Relaxed surfaces of Ti2ON2 (P1)

Miller indices refer to the conventional cell with roughly a = 8.2 Å, b = 8.2 Å, c = 8.2 Å, alpha = 109.5°, beta = 109.4°, gamma = 109.3°. A slab's termination, or an adsorbate's site, needn't be the most stable one. Unless it was free, the lattice is the bulk crystal's, which may come from another functional.

A (111) slab (48 N, 24 O and 48 Ti atoms), relaxed in r2SCAN with the first 40 atoms held:
120
Lattice="13.2915 0 0 6.6149 11.5561 0 0 0 22.1719" pbc="T T F"
N 11.266 6.705 10.092
N 12.84 9.34 10.078
O 9.737 9.421 10.101
N 4.345 0.656 10.335
N 14.664 6.888 10.337
N 8.21 6.352 10.356
N 1.65 0.798 10.543
N 9.478 3.954 10.508
N 16.141 9.161 10.524
N 3.169 3.454 10.617
N 6.403 3.916 10.588
N 4.39 6.535 10.633
Ti 16.063 5.471 10.774
Ti 4.929 2.568 10.87
Ti 6.314 5.858 10.867
Ti 12.952 5.973 10.888
Ti 8.265 8.252 10.89
Ti 12.653 11.134 10.892
Ti 14.713 2.694 11.022
Ti 8.018 2.765 11.149
Ti 11.345 8.437 11.097
Ti 17.846 8.445 11.12
Ti 0.009 0.006 11.294
Ti 10.969 2.861 11.254
Ti 9.866 5.806 11.299
Ti 14.353 8.663 11.307
Ti 9.675 11.094 11.324
Ti 16.222 11.053 11.301
N 9.554 1.516 11.517
O 12.796 1.943 11.518
O 18.221 10.428 11.527
O 6.496 1.463 11.621
O 14.296 4.646 11.631
O 6.496 7.855 11.615
O 11.664 4.754 11.807
O 7.889 10.075 11.77
N 14.344 10.669 11.809
N 12.774 7.526 12.094
N 9.686 7.683 12.059
N 11.367 10.264 12.077
N 12.865 1.713 7.425
N 17.981 10.497 7.45
O 9.689 1.686 7.459
N 14.773 10.283 7.643
N 11.083 4.553 7.68
N 8.019 10.592 7.703
N 9.751 7.395 7.785
N 12.991 7.689 7.767
N 11.108 10.357 7.813
N 2.932 1.506 7.888
N 8.222 4.684 7.903
N 16.149 7.74 7.896
Ti 11.351 0.758 8.149
Ti 9.443 9.391 8.134
Ti 12.967 9.61 8.13
Ti 11.478 6.444 8.152
Ti 8.361 0.502 8.332
Ti 12.588 3.394 8.316
Ti 4.524 0.663 8.411
Ti 1.111 0.927 8.438
Ti 9.707 3.464 8.434
Ti 8.174 6.515 8.393
Ti 14.622 6.736 8.428
Ti 16.49 9.622 8.418
Ti 6.29 9.923 8.356
O 5.078 2.765 8.592
O 6.043 5.863 8.611
Ti 2.906 3.305 8.685
Ti 6.683 3.82 8.689
N 16.196 5.296 8.727
Ti 4.289 6.728 8.668
O 6.496 0.173 8.981
O 13.149 5.324 9.004
O 7.624 8.428 9.011
O 7.85 2.366 9.103
N 14.382 2.998 9.139
O 5.047 8.569 9.18
N 11.353 2.523 9.433
N 16.342 11.497 9.429
N 19.393 11.438 9.461
N 4.682 2.885 12.789
N 6.167 5.543 12.781
O 16.407 5.501 12.799
N 1.57 2.5 13.069
N 8.049 3.038 13.053
N 17.614 8.375 13.052
N 2.789 0.073 13.22
N 9.558 5.28 13.226
N 14.93 8.551 13.275
Ti 9.394 1.609 13.422
Ti 12.97 2.051 13.425
Ti 18.21 10.253 13.429
N 13.053 0.169 13.472
N 10.974 2.7 13.515
N 16.479 11.077 13.51
Ti 6.378 2.136 13.741
Ti 11.345 4.726 13.674
Ti 8.073 10.24 13.718
Ti 14.541 10.465 13.663
Ti 3.381 2.01 13.838
Ti 14.894 4.338 13.752
Ti 7.597 4.896 13.846
Ti 16.34 7.062 13.842
Ti 6.016 7.347 13.782
Ti 13.298 7.722 13.926
Ti 10.968 10.585 13.922
Ti 9.588 7.205 13.959
Ti 4.701 4.598 14.099
O 7.673 0.754 14.262
O 13.098 3.961 14.292
O 6.47 9.259 14.253
O 11.502 6.546 14.408
N 9.57 9.293 14.373
O 12.819 9.557 14.383
O 4.875 0.844 14.492
O 14.561 6.35 14.459
N 7.824 6.754 14.496
N 3.077 3.672 14.783
N 6.272 3.752 14.792
N 4.591 6.49 14.786

A (111) slab (48 N, 24 O and 48 Ti atoms), relaxed in r2SCAN with the first 68 atoms held:
120
Lattice="13.2915 0 0 6.6149 11.5561 0 0 0 22.1719" pbc="T T F"
N 3.077 3.672 6.139
N 6.272 3.752 6.13
N 4.591 6.49 6.136
O 4.875 0.844 6.43
N 7.824 6.754 6.426
O 14.561 6.35 6.463
O 11.502 6.546 6.514
N 9.57 9.293 6.549
O 12.819 9.557 6.539
O 13.098 3.961 6.63
O 7.673 0.754 6.66
O 6.47 9.259 6.669
Ti 4.701 4.598 6.823
Ti 9.588 7.205 6.963
Ti 13.298 7.722 6.996
Ti 10.968 10.585 7
Ti 3.381 2.01 7.084
Ti 7.597 4.896 7.076
Ti 16.34 7.062 7.08
Ti 6.016 7.347 7.14
Ti 6.378 2.136 7.181
Ti 14.894 4.338 7.17
Ti 11.345 4.726 7.248
Ti 8.073 10.24 7.204
Ti 14.541 10.465 7.259
N 13.053 0.169 7.45
N 10.974 2.7 7.407
N 16.479 11.077 7.412
Ti 9.394 1.609 7.5
Ti 12.97 2.051 7.497
Ti 18.21 10.253 7.493
N 14.93 8.551 7.647
N 2.789 0.073 7.702
N 9.558 5.28 7.696
N 1.57 2.5 7.853
N 8.049 3.038 7.869
N 17.614 8.375 7.87
N 4.682 2.885 8.133
N 6.167 5.543 8.141
O 16.407 5.501 8.123
N 12.774 7.526 8.828
N 11.367 10.264 8.845
N 9.686 7.683 8.863
O 11.664 4.754 9.115
N 14.344 10.669 9.113
O 7.889 10.075 9.152
O 6.496 1.463 9.301
O 14.296 4.646 9.291
O 6.496 7.855 9.307
N 9.554 1.516 9.405
O 12.796 1.943 9.404
O 18.221 10.428 9.395
Ti 0.009 0.006 9.628
Ti 9.866 5.806 9.623
Ti 14.353 8.663 9.615
Ti 9.675 11.094 9.598
Ti 16.222 11.053 9.621
Ti 10.969 2.861 9.668
Ti 8.018 2.765 9.773
Ti 11.345 8.437 9.824
Ti 17.846 8.445 9.802
Ti 14.713 2.694 9.9
Ti 12.952 5.973 10.034
Ti 8.265 8.252 10.032
Ti 12.653 11.134 10.03
Ti 4.929 2.568 10.052
Ti 16.063 5.471 10.148
Ti 6.314 5.858 10.055
N 1.659 0.789 10.303
N 3.208 3.418 10.334
N 4.366 6.508 10.3
N 16.139 9.147 10.322
N 6.402 3.964 10.359
N 9.475 3.963 10.356
N 14.696 6.898 10.537
N 4.332 0.684 10.556
N 8.211 6.315 10.562
N 11.237 6.725 10.793
N 12.842 9.315 10.812
O 9.752 9.438 10.806
N 11.346 2.523 11.49
N 19.402 11.445 11.467
N 16.35 11.485 11.492
O 5.038 8.573 11.736
O 7.855 2.371 11.812
N 14.381 2.989 11.777
O 6.498 0.164 11.917
O 13.143 5.331 11.886
O 7.627 8.431 11.894
Ti 2.907 3.296 12.245
Ti 6.682 3.826 12.243
N 16.176 5.295 12.207
O 6.047 5.886 12.347
Ti 4.28 6.714 12.258
O 5.096 2.746 12.359
Ti 4.521 0.671 12.489
Ti 1.099 0.924 12.477
Ti 9.707 3.463 12.47
Ti 8.166 6.508 12.516
Ti 14.627 6.746 12.463
Ti 16.499 9.625 12.487
Ti 8.361 0.498 12.579
Ti 12.585 3.397 12.597
Ti 6.292 9.921 12.561
Ti 11.465 6.456 12.741
Ti 11.349 0.757 12.774
Ti 9.448 9.393 12.772
Ti 12.964 9.608 12.764
N 2.927 1.494 13.022
N 8.231 4.683 13.012
N 16.141 7.749 13.005
N 9.749 7.402 13.122
N 12.984 7.688 13.127
N 11.113 10.359 13.088
N 11.083 4.56 13.219
N 8.017 10.589 13.212
N 14.771 10.282 13.261
O 9.688 1.685 13.454
N 12.868 1.714 13.493
N 17.978 10.494 13.468

A (111) slab with H added as an adsorbate (1 H, 48 N, 24 O and 48 Ti atoms, net moment 0.3 μB), relaxed in r2SCAN with the first 68 atoms held:
121
Lattice="13.2915 0 0 6.6149 11.5561 0 0 0 22.1719" pbc="T T F"
N 3.077 3.672 6.139
N 6.272 3.752 6.13
N 4.591 6.49 6.136
O 4.875 0.844 6.43
N 7.824 6.754 6.426
O 14.561 6.35 6.463
O 11.502 6.546 6.514
N 9.57 9.293 6.549
O 12.819 9.557 6.539
O 13.098 3.961 6.63
O 7.673 0.754 6.66
O 6.47 9.259 6.669
Ti 4.701 4.598 6.823
Ti 9.588 7.205 6.963
Ti 13.298 7.722 6.996
Ti 10.968 10.585 7
Ti 3.381 2.01 7.084
Ti 7.597 4.896 7.076
Ti 16.34 7.062 7.08
Ti 6.016 7.347 7.14
Ti 6.378 2.136 7.181
Ti 14.894 4.338 7.17
Ti 11.345 4.726 7.248
Ti 8.073 10.24 7.204
Ti 14.541 10.465 7.259
N 13.053 0.169 7.45
N 10.974 2.7 7.407
N 16.479 11.077 7.412
Ti 9.394 1.609 7.5
Ti 12.97 2.051 7.497
Ti 18.21 10.253 7.493
N 14.93 8.551 7.647
N 2.789 0.073 7.702
N 9.558 5.28 7.696
N 1.57 2.5 7.853
N 8.049 3.038 7.869
N 17.614 8.375 7.87
N 4.682 2.885 8.133
N 6.167 5.543 8.141
O 16.407 5.501 8.123
N 12.774 7.526 8.828
N 11.367 10.264 8.845
N 9.686 7.683 8.863
O 11.664 4.754 9.115
N 14.344 10.669 9.113
O 7.889 10.075 9.152
O 6.496 1.463 9.301
O 14.296 4.646 9.291
O 6.496 7.855 9.307
N 9.554 1.516 9.405
O 12.796 1.943 9.404
O 18.221 10.428 9.395
Ti 0.009 0.006 9.628
Ti 9.866 5.806 9.623
Ti 14.353 8.663 9.615
Ti 9.675 11.094 9.598
Ti 16.222 11.053 9.621
Ti 10.969 2.861 9.668
Ti 8.018 2.765 9.773
Ti 11.345 8.437 9.824
Ti 17.846 8.445 9.802
Ti 14.713 2.694 9.9
Ti 12.952 5.973 10.034
Ti 8.265 8.252 10.032
Ti 12.653 11.134 10.03
Ti 4.929 2.568 10.052
Ti 16.063 5.471 10.148
Ti 6.314 5.858 10.055
N 1.653 0.801 10.323
N 3.207 3.435 10.338
N 4.373 6.507 10.316
N 16.141 9.146 10.339
N 6.388 3.955 10.374
N 9.472 3.96 10.372
N 4.325 0.678 10.571
N 8.211 6.318 10.577
N 14.694 6.895 10.551
N 11.24 6.721 10.801
N 12.841 9.317 10.82
O 9.764 9.435 10.816
N 11.345 2.523 11.502
N 19.438 11.429 11.506
N 16.341 11.49 11.5
O 7.845 2.366 11.832
N 14.379 2.97 11.789
O 5.044 8.592 11.752
O 6.478 0.163 11.947
O 13.142 5.325 11.909
O 7.664 8.489 11.902
Ti 2.962 3.305 12.243
N 16.177 5.274 12.244
Ti 6.674 3.817 12.25
Ti 4.277 6.702 12.264
Ti 1.081 1.045 12.402
O 5.051 2.761 12.385
O 6.062 5.912 12.375
Ti 4.507 0.64 12.496
Ti 9.7 3.458 12.463
Ti 8.137 6.492 12.513
Ti 14.625 6.742 12.473
Ti 16.486 9.618 12.473
Ti 8.358 0.496 12.588
Ti 12.573 3.416 12.609
Ti 6.231 9.915 12.613
Ti 11.488 6.439 12.735
Ti 11.35 0.78 12.781
Ti 9.488 9.29 12.77
Ti 12.966 9.604 12.766
N 2.884 1.453 13.026
N 8.229 4.686 13.011
N 16.14 7.747 13.003
N 9.753 7.398 13.131
N 12.988 7.685 13.137
N 11.092 10.336 13.105
N 11.069 4.563 13.228
N 14.766 10.268 13.259
O 9.685 1.682 13.466
N 12.851 1.734 13.509
N 7.998 10.474 13.453
N 17.965 10.499 13.489
H 8.196 10.939 14.34

A (111) slab with H added as an adsorbate (1 H, 48 N, 24 O and 48 Ti atoms), relaxed in r2SCAN with the first 68 atoms held:
121
Lattice="13.2915 0 0 6.6149 11.5561 0 0 0 22.1719" pbc="T T F"
N 3.077 3.672 6.139
N 6.272 3.752 6.13
N 4.591 6.49 6.136
O 4.875 0.844 6.43
N 7.824 6.754 6.426
O 14.561 6.35 6.463
O 11.502 6.546 6.514
N 9.57 9.293 6.549
O 12.819 9.557 6.539
O 13.098 3.961 6.63
O 7.673 0.754 6.66
O 6.47 9.259 6.669
Ti 4.701 4.598 6.823
Ti 9.588 7.205 6.963
Ti 13.298 7.722 6.996
Ti 10.968 10.585 7
Ti 3.381 2.01 7.084
Ti 7.597 4.896 7.076
Ti 16.34 7.062 7.08
Ti 6.016 7.347 7.14
Ti 6.378 2.136 7.181
Ti 14.894 4.338 7.17
Ti 11.345 4.726 7.248
Ti 8.073 10.24 7.204
Ti 14.541 10.465 7.259
N 13.053 0.169 7.45
N 10.974 2.7 7.407
N 16.479 11.077 7.412
Ti 9.394 1.609 7.5
Ti 12.97 2.051 7.497
Ti 18.21 10.253 7.493
N 14.93 8.551 7.647
N 2.789 0.073 7.702
N 9.558 5.28 7.696
N 1.57 2.5 7.853
N 8.049 3.038 7.869
N 17.614 8.375 7.87
N 4.682 2.885 8.133
N 6.167 5.543 8.141
O 16.407 5.501 8.123
N 12.774 7.526 8.828
N 11.367 10.264 8.845
N 9.686 7.683 8.863
O 11.664 4.754 9.115
N 14.344 10.669 9.113
O 7.889 10.075 9.152
O 6.496 1.463 9.301
O 14.296 4.646 9.291
O 6.496 7.855 9.307
N 9.554 1.516 9.405
O 12.796 1.943 9.404
O 18.221 10.428 9.395
Ti 0.009 0.006 9.628
Ti 9.866 5.806 9.623
Ti 14.353 8.663 9.615
Ti 9.675 11.094 9.598
Ti 16.222 11.053 9.621
Ti 10.969 2.861 9.668
Ti 8.018 2.765 9.773
Ti 11.345 8.437 9.824
Ti 17.846 8.445 9.802
Ti 14.713 2.694 9.9
Ti 12.952 5.973 10.034
Ti 8.265 8.252 10.032
Ti 12.653 11.134 10.03
Ti 4.929 2.568 10.052
Ti 16.063 5.471 10.148
Ti 6.314 5.858 10.055
N 1.652 0.788 10.334
N 3.204 3.425 10.346
N 4.372 6.506 10.306
N 6.401 3.949 10.371
N 9.473 3.976 10.374
N 16.144 9.164 10.351
N 14.7 6.901 10.544
N 4.331 0.687 10.566
N 8.214 6.319 10.573
N 11.237 6.726 10.797
N 12.842 9.315 10.819
O 9.748 9.439 10.816
N 11.307 2.5 11.507
N 19.407 11.419 11.484
N 16.324 11.511 11.533
N 14.37 2.984 11.787
O 5.028 8.569 11.75
O 6.499 0.167 11.914
O 7.913 2.383 11.854
O 13.139 5.329 11.89
O 7.616 8.42 11.92
Ti 2.892 3.308 12.247
Ti 6.672 3.83 12.248
N 16.168 5.294 12.227
Ti 4.284 6.706 12.257
O 5.118 2.729 12.389
Ti 9.673 3.569 12.395
O 6.032 5.866 12.369
Ti 4.511 0.682 12.495
Ti 1.118 0.924 12.475
Ti 8.17 6.534 12.52
Ti 14.633 6.738 12.465
Ti 16.519 9.602 12.478
Ti 8.289 0.427 12.587
Ti 12.563 3.386 12.597
Ti 6.318 9.89 12.589
Ti 11.435 0.695 12.681
Ti 11.475 6.459 12.736
Ti 9.461 9.391 12.776
Ti 12.944 9.581 12.771
N 2.925 1.498 13.038
N 8.234 4.702 13.035
N 16.136 7.751 13.018
N 9.756 7.408 13.129
N 12.981 7.679 13.144
N 11.116 10.361 13.101
N 11.077 4.567 13.214
N 8.03 10.59 13.22
N 14.749 10.252 13.281
N 12.845 1.705 13.498
N 18 10.481 13.475
O 9.656 1.681 13.633
H 9.772 1.766 14.585

A (111) slab with H added as an adsorbate (1 H, 48 N, 24 O and 48 Ti atoms, net moment 1 μB), relaxed in HSE06+D4 with the first 68 atoms held:
121
Lattice="13.2915 0 0 6.6149 11.5561 0 0 0 22.1719" pbc="T T F"
N 3.077 3.672 6.139
N 6.272 3.752 6.13
N 4.591 6.49 6.136
O 4.875 0.844 6.43
N 7.824 6.754 6.426
O 14.561 6.35 6.463
O 11.502 6.546 6.514
N 9.57 9.293 6.549
O 12.819 9.557 6.539
O 13.098 3.961 6.63
O 7.673 0.754 6.66
O 6.47 9.259 6.669
Ti 4.701 4.598 6.823
Ti 9.588 7.205 6.963
Ti 13.298 7.722 6.996
Ti 10.968 10.585 7
Ti 3.381 2.01 7.084
Ti 7.597 4.896 7.076
Ti 16.34 7.062 7.08
Ti 6.016 7.347 7.14
Ti 6.378 2.136 7.181
Ti 14.894 4.338 7.17
Ti 11.345 4.726 7.248
Ti 8.073 10.24 7.204
Ti 14.541 10.465 7.259
N 13.053 0.169 7.45
N 10.974 2.7 7.407
N 16.479 11.077 7.412
Ti 9.394 1.609 7.5
Ti 12.97 2.051 7.497
Ti 18.21 10.253 7.493
N 14.93 8.551 7.647
N 2.789 0.073 7.702
N 9.558 5.28 7.696
N 1.57 2.5 7.853
N 8.049 3.038 7.869
N 17.614 8.375 7.87
N 4.682 2.885 8.133
N 6.167 5.543 8.141
O 16.407 5.501 8.123
N 12.774 7.526 8.828
N 11.367 10.264 8.845
N 9.686 7.683 8.863
O 11.664 4.754 9.115
N 14.344 10.669 9.113
O 7.889 10.075 9.152
O 6.496 1.463 9.301
O 14.296 4.646 9.291
O 6.496 7.855 9.307
N 9.554 1.516 9.405
O 12.796 1.943 9.404
O 18.221 10.428 9.395
Ti 0.009 0.006 9.628
Ti 9.866 5.806 9.623
Ti 14.353 8.663 9.615
Ti 9.675 11.094 9.598
Ti 16.222 11.053 9.621
Ti 10.969 2.861 9.668
Ti 8.018 2.765 9.773
Ti 11.345 8.437 9.824
Ti 17.846 8.445 9.802
Ti 14.713 2.694 9.9
Ti 12.952 5.973 10.034
Ti 8.265 8.252 10.032
Ti 12.653 11.134 10.03
Ti 4.929 2.568 10.052
Ti 16.063 5.471 10.148
Ti 6.314 5.858 10.055
N 1.644 0.794 10.295
N 3.208 3.411 10.32
N 6.4 3.952 10.346
N 9.479 3.955 10.342
N 4.406 6.517 10.285
N 16.142 9.158 10.305
N 4.325 0.671 10.539
N 8.223 6.326 10.548
N 14.649 6.913 10.548
N 11.241 6.722 10.772
N 12.836 9.325 10.79
O 9.757 9.432 10.788
N 11.336 2.519 11.469
N 19.434 11.449 11.469
N 16.344 11.49 11.462
O 5.051 8.633 11.71
O 7.835 2.368 11.789
N 14.371 2.963 11.752
O 6.468 0.167 11.905
O 13.13 5.325 11.885
O 7.67 8.474 11.862
Ti 2.96 3.32 12.202
Ti 6.666 3.828 12.202
Ti 4.234 6.664 12.197
Ti 1.081 1.055 12.35
O 5.048 2.754 12.309
N 16.18 5.245 12.285
O 6.073 5.886 12.27
Ti 9.705 3.462 12.413
Ti 14.613 6.752 12.437
Ti 16.479 9.618 12.403
Ti 8.354 0.489 12.527
Ti 4.481 0.632 12.45
Ti 8.142 6.478 12.463
Ti 12.566 3.409 12.558
Ti 6.206 9.932 12.568
Ti 11.345 0.787 12.725
Ti 11.479 6.44 12.684
Ti 9.487 9.281 12.729
Ti 12.959 9.591 12.715
N 8.221 4.683 12.938
N 16.116 7.763 12.89
N 2.877 1.438 12.962
N 11.087 10.326 13.034
N 9.751 7.397 13.064
N 12.962 7.687 13.077
N 11.058 4.557 13.151
N 14.759 10.274 13.172
O 9.681 1.676 13.394
N 12.841 1.744 13.441
N 7.986 10.443 13.396
N 17.959 10.52 13.421
H 8.164 10.922 14.278

A (111) slab (48 N, 24 O and 48 Ti atoms), relaxed in HSE06+D4 with the first 68 atoms held:
120
Lattice="13.2915 0 0 6.6149 11.5561 0 0 0 22.1719" pbc="T T F"
N 3.077 3.672 6.139
N 6.272 3.752 6.13
N 4.591 6.49 6.136
O 4.875 0.844 6.43
N 7.824 6.754 6.426
O 14.561 6.35 6.463
O 11.502 6.546 6.514
N 9.57 9.293 6.549
O 12.819 9.557 6.539
O 13.098 3.961 6.63
O 7.673 0.754 6.66
O 6.47 9.259 6.669
Ti 4.701 4.598 6.823
Ti 9.588 7.205 6.963
Ti 13.298 7.722 6.996
Ti 10.968 10.585 7
Ti 3.381 2.01 7.084
Ti 7.597 4.896 7.076
Ti 16.34 7.062 7.08
Ti 6.016 7.347 7.14
Ti 6.378 2.136 7.181
Ti 14.894 4.338 7.17
Ti 11.345 4.726 7.248
Ti 8.073 10.24 7.204
Ti 14.541 10.465 7.259
N 13.053 0.169 7.45
N 10.974 2.7 7.407
N 16.479 11.077 7.412
Ti 9.394 1.609 7.5
Ti 12.97 2.051 7.497
Ti 18.21 10.253 7.493
N 14.93 8.551 7.647
N 2.789 0.073 7.702
N 9.558 5.28 7.696
N 1.57 2.5 7.853
N 8.049 3.038 7.869
N 17.614 8.375 7.87
N 4.682 2.885 8.133
N 6.167 5.543 8.141
O 16.407 5.501 8.123
N 12.774 7.526 8.828
N 11.367 10.264 8.845
N 9.686 7.683 8.863
O 11.664 4.754 9.115
N 14.344 10.669 9.113
O 7.889 10.075 9.152
O 6.496 1.463 9.301
O 14.296 4.646 9.291
O 6.496 7.855 9.307
N 9.554 1.516 9.405
O 12.796 1.943 9.404
O 18.221 10.428 9.395
Ti 0.009 0.006 9.628
Ti 9.866 5.806 9.623
Ti 14.353 8.663 9.615
Ti 9.675 11.094 9.598
Ti 16.222 11.053 9.621
Ti 10.969 2.861 9.668
Ti 8.018 2.765 9.773
Ti 11.345 8.437 9.824
Ti 17.846 8.445 9.802
Ti 14.713 2.694 9.9
Ti 12.952 5.973 10.034
Ti 8.265 8.252 10.032
Ti 12.653 11.134 10.03
Ti 4.929 2.568 10.052
Ti 16.063 5.471 10.148
Ti 6.314 5.858 10.055
N 1.652 0.791 10.278
N 3.204 3.411 10.327
N 6.406 3.967 10.343
N 9.477 3.958 10.332
N 4.359 6.512 10.29
N 16.144 9.149 10.296
N 4.338 0.682 10.529
N 8.21 6.324 10.535
N 14.689 6.893 10.513
N 11.245 6.72 10.764
N 12.841 9.322 10.783
O 9.746 9.434 10.78
N 19.406 11.451 11.438
N 11.339 2.521 11.462
N 16.355 11.479 11.463
O 5.04 8.571 11.708
O 7.848 2.372 11.781
N 14.384 2.99 11.752
O 6.492 0.166 11.891
O 13.149 5.335 11.865
O 7.624 8.423 11.872
Ti 2.9 3.294 12.21
Ti 6.684 3.828 12.203
N 16.173 5.299 12.165
Ti 4.273 6.711 12.22
O 5.099 2.743 12.303
O 6.045 5.885 12.294
Ti 4.508 0.666 12.444
Ti 1.097 0.928 12.423
Ti 9.711 3.465 12.418
Ti 14.63 6.759 12.419
Ti 16.501 9.629 12.432
Ti 8.363 0.489 12.524
Ti 12.578 3.391 12.546
Ti 8.179 6.502 12.474
Ti 6.293 9.929 12.512
Ti 11.353 0.756 12.718
Ti 11.465 6.457 12.69
Ti 9.447 9.398 12.727
Ti 12.962 9.601 12.713
N 2.928 1.494 12.95
N 8.23 4.685 12.939
N 16.141 7.75 12.93
N 9.751 7.403 13.05
N 11.11 10.356 13.017
N 11.079 4.561 13.139
N 12.979 7.69 13.057
N 8.021 10.591 13.132
N 14.771 10.278 13.179
O 9.69 1.677 13.384
N 12.862 1.716 13.421
N 17.982 10.499 13.395

A (111) slab with H added as an adsorbate (1 H, 48 N, 24 O and 48 Ti atoms, net moment 1 μB), relaxed in HSE06+D4 with the first 68 atoms held:
121
Lattice="13.2915 0 0 6.6149 11.5561 0 0 0 22.1719" pbc="T T F"
N 3.077 3.672 6.139
N 6.272 3.752 6.13
N 4.591 6.49 6.136
O 4.875 0.844 6.43
N 7.824 6.754 6.426
O 14.561 6.35 6.463
O 11.502 6.546 6.514
N 9.57 9.293 6.549
O 12.819 9.557 6.539
O 13.098 3.961 6.63
O 7.673 0.754 6.66
O 6.47 9.259 6.669
Ti 4.701 4.598 6.823
Ti 9.588 7.205 6.963
Ti 13.298 7.722 6.996
Ti 10.968 10.585 7
Ti 3.381 2.01 7.084
Ti 7.597 4.896 7.076
Ti 16.34 7.062 7.08
Ti 6.016 7.347 7.14
Ti 6.378 2.136 7.181
Ti 14.894 4.338 7.17
Ti 11.345 4.726 7.248
Ti 8.073 10.24 7.204
Ti 14.541 10.465 7.259
N 13.053 0.169 7.45
N 10.974 2.7 7.407
N 16.479 11.077 7.412
Ti 9.394 1.609 7.5
Ti 12.97 2.051 7.497
Ti 18.21 10.253 7.493
N 14.93 8.551 7.647
N 2.789 0.073 7.702
N 9.558 5.28 7.696
N 1.57 2.5 7.853
N 8.049 3.038 7.869
N 17.614 8.375 7.87
N 4.682 2.885 8.133
N 6.167 5.543 8.141
O 16.407 5.501 8.123
N 12.774 7.526 8.828
N 11.367 10.264 8.845
N 9.686 7.683 8.863
O 11.664 4.754 9.115
N 14.344 10.669 9.113
O 7.889 10.075 9.152
O 6.496 1.463 9.301
O 14.296 4.646 9.291
O 6.496 7.855 9.307
N 9.554 1.516 9.405
O 12.796 1.943 9.404
O 18.221 10.428 9.395
Ti 0.009 0.006 9.628
Ti 9.866 5.806 9.623
Ti 14.353 8.663 9.615
Ti 9.675 11.094 9.598
Ti 16.222 11.053 9.621
Ti 10.969 2.861 9.668
Ti 8.018 2.765 9.773
Ti 11.345 8.437 9.824
Ti 17.846 8.445 9.802
Ti 14.713 2.694 9.9
Ti 12.952 5.973 10.034
Ti 8.265 8.252 10.032
Ti 12.653 11.134 10.03
Ti 4.929 2.568 10.052
Ti 16.063 5.471 10.148
Ti 6.314 5.858 10.055
N 1.642 0.8 10.304
N 3.199 3.428 10.321
N 6.397 3.954 10.349
N 4.366 6.513 10.299
N 16.147 9.153 10.317
N 9.479 3.952 10.353
N 4.326 0.671 10.542
N 8.215 6.322 10.55
N 14.685 6.897 10.53
N 11.247 6.719 10.775
N 12.839 9.321 10.793
O 9.76 9.429 10.792
N 11.341 2.518 11.472
N 19.44 11.437 11.473
N 16.345 11.488 11.467
O 5.05 8.595 11.717
O 7.84 2.366 11.795
N 14.379 2.966 11.761
O 6.47 0.164 11.919
O 13.147 5.328 11.887
O 7.666 8.479 11.875
Ti 2.962 3.302 12.198
Ti 6.673 3.823 12.2
N 16.178 5.274 12.199
Ti 4.269 6.694 12.22
O 5.043 2.766 12.308
O 6.059 5.904 12.312
Ti 4.49 0.626 12.449
Ti 1.082 1.046 12.351
Ti 9.705 3.464 12.406
Ti 14.629 6.756 12.43
Ti 16.48 9.618 12.411
Ti 8.36 0.488 12.532
Ti 8.152 6.482 12.468
Ti 12.567 3.408 12.559
Ti 6.221 9.925 12.566
Ti 11.349 0.783 12.725
Ti 11.494 6.438 12.682
Ti 9.489 9.28 12.727
Ti 12.962 9.594 12.714
N 8.226 4.687 12.939
N 16.142 7.747 12.929
N 2.885 1.449 12.957
N 11.087 10.325 13.036
N 11.065 4.562 13.145
N 9.76 7.401 13.064
N 12.985 7.687 13.071
N 14.767 10.264 13.171
O 9.686 1.669 13.396
N 12.843 1.739 13.441
N 7.987 10.466 13.389
N 17.965 10.506 13.416
H 8.157 10.932 14.279
